Relaxed structures: P63/mmc La(0001) on P42/mnm RuO2(100)

7 cells of La(0001) on 6 of RuO2(100), with [1-100] along [001]; the film is strained by +2.1% and −4.2% in the plane and +1.2% along its normal. The learned potential PET-MAD placed the film on the substrate, for up to three pairs of terminations. DFT then relaxed up to 6 Å on each side of the interface, with the rest of the substrate held and the rest of the film rigid, and the same atoms of each slab alone.

The interface (La28O72Ru36), relaxed in r2SCAN+rVV10:
136
Lattice="-6.2205 0 0 -3.1103 -13.4057 0 0 0 38.4" pbc="T T F"
O -6.221 -11.817 7.308
O -3.111 -11.817 7.308
O -6.221 -7.348 7.308
O -3.111 -7.348 7.308
O -6.221 -2.88 7.308
O -3.111 -2.88 7.308
Ru -7.776 -11.249 8.236
Ru -4.666 -11.249 8.236
Ru -7.776 -6.78 8.236
Ru -4.666 -6.78 8.236
Ru -4.666 -2.312 8.236
Ru -1.556 -2.312 8.236
O -6.219 -10.273 9.081
O -3.109 -10.273 9.081
O -6.219 -5.805 9.081
O -3.109 -5.805 9.081
O -6.219 -1.336 9.081
O -3.109 -1.336 9.081
O -7.775 -12.534 9.608
O -4.665 -12.534 9.608
O -7.775 -8.066 9.608
O -4.665 -8.066 9.608
O -4.665 -3.597 9.608
O -1.555 -3.597 9.608
Ru -6.22 -13.399 10.477
Ru -3.11 -13.399 10.477
Ru -6.22 -8.931 10.477
Ru -3.11 -8.931 10.477
Ru -6.22 -4.462 10.477
Ru -3.11 -4.462 10.477
O -7.775 -9.801 11.346
O -4.665 -9.801 11.346
O -4.665 -5.333 11.346
O -1.555 -5.333 11.346
O -4.665 -0.864 11.346
O -1.554 -0.864 11.346
O -6.22 -12.036 11.856
O -3.11 -12.036 11.856
O -6.22 -7.568 11.856
O -3.11 -7.568 11.856
O -6.22 -3.099 11.856
O -3.11 -3.099 11.856
Ru -7.776 -11.171 12.72
Ru -4.665 -11.171 12.72
Ru -4.665 -6.703 12.72
Ru -1.555 -6.703 12.72
Ru -4.665 -2.234 12.72
Ru -1.555 -2.234 12.72
O -6.221 -10.302 13.59
O -3.11 -10.302 13.59
O -6.221 -5.833 13.59
O -3.11 -5.833 13.59
O -6.221 -1.365 13.59
O -3.11 -1.365 13.59
O -7.776 -12.536 14.085
O -4.665 -12.536 14.085
O -7.776 -8.068 14.085
O -4.665 -8.068 14.085
O -4.665 -3.599 14.085
O -1.555 -3.599 14.085
Ru -9.32 -13.4 14.928
Ru -6.217 -13.401 14.921
Ru -6.221 -8.951 14.964
Ru -3.118 -8.936 14.976
Ru -6.218 -4.479 14.961
Ru -3.117 -4.484 14.961
O -4.675 -9.861 15.79
O -7.755 -9.818 15.79
O -1.573 -5.337 15.832
O -4.651 -0.854 15.764
O -1.552 -0.854 15.783
O -4.675 -5.362 15.853
O -3.071 -12.072 16.307
O -6.171 -3.066 16.263
O -3.092 -3.083 16.289
O -6.238 -12.098 16.37
O -6.279 -7.576 16.374
O -3.179 -7.579 16.397
Ru -4.627 -2.166 17.119
Ru -1.507 -2.2 17.112
Ru -4.634 -11.222 17.163
Ru -7.743 -11.14 17.206
Ru -1.631 -6.66 17.211
Ru -4.762 -6.687 17.271
O -3.107 -9.986 17.638
O -6.13 -10.293 18.04
O -6.325 -5.824 18.041
O -3.064 -1.418 18.014
O -6.192 -1.244 17.988
O -3.183 -5.79 18.266
O -1.368 -3.597 18.429
O -4.622 -3.395 18.647
O -7.854 -7.873 18.841
O -4.883 -12.735 18.851
O -4.889 -7.804 18.919
O -7.54 -12.767 19.019
Ru -3.099 -12.167 19.136
Ru -2.327 -9.833 19.347
Ru -6.063 -4.443 19.38
Ru -2.931 -4.149 19.438
Ru -3.143 -0.739 19.836
Ru -6.356 -8.372 20.05
La -6.129 -11.192 20.118
La -6.258 -1.478 20.178
La -3.234 -7.124 20.342
O -2.165 -2.396 20.499
O -1.659 -5.153 20.713
O -4.459 -4.929 20.733
O -8.015 -9.173 21.238
O -4.793 -9.207 21.365
O -4.176 -1.102 21.63
La -3.288 -10.861 21.891
La -6.244 -5.555 22.005
La -3.191 -3.456 22.097
La -6.421 -8.879 22.906
La -3.928 -0.232 23.651
La -0.707 -2.333 25.288
La -4.011 -11.771 25.448
La -3.72 -7.963 25.379
La -7.128 -10.31 25.64
La -7.094 -6.048 25.575
La -3.996 -4.209 25.564
La -6.118 -11.964 28.37
La -3.007 -10.049 28.37
La -6.118 -8.134 28.37
La -3.007 -6.219 28.37
La -6.118 -4.304 28.37
La -3.007 -2.389 28.37
La -6.118 -0.473 28.37
La -8.172 -11.966 31.152
La -5.062 -10.051 31.152
La -1.952 -8.136 31.152
La -5.062 -6.221 31.152
La -1.952 -4.306 31.152
La -5.062 -2.391 31.152
La -1.952 -0.475 31.152

The strained slab of P63/mmc La(0001) alone (La28), relaxed in r2SCAN+rVV10:
28
Lattice="-6.2205 0 0 -3.1103 -13.4057 0 0 0 22.4" pbc="T T F"
La -5.415 -11.89 6.993
La -2.323 -9.935 6.964
La -5.423 -8.031 6.975
La -2.312 -6.109 6.987
La -5.413 -4.21 6.95
La -2.339 -2.284 6.962
La -5.408 -0.352 6.968
La -6.358 -9.89 9.747
La -6.355 -2.25 9.724
La -3.244 -11.826 9.774
La -3.249 -7.994 9.756
La -6.355 -6.073 9.764
La -3.25 -4.15 9.763
La -3.25 -0.319 9.777
La -7.367 -11.917 12.834
La -4.257 -10.002 12.834
La -7.367 -8.086 12.834
La -4.257 -6.171 12.834
La -1.147 -4.256 12.834
La -4.257 -2.341 12.834
La -1.147 -0.426 12.834
La -3.201 -11.919 15.616
La -6.312 -10.004 15.616
La -3.201 -8.088 15.616
La -6.312 -6.173 15.616
La -3.201 -4.258 15.616
La -6.312 -2.343 15.616
La -3.201 -0.428 15.616
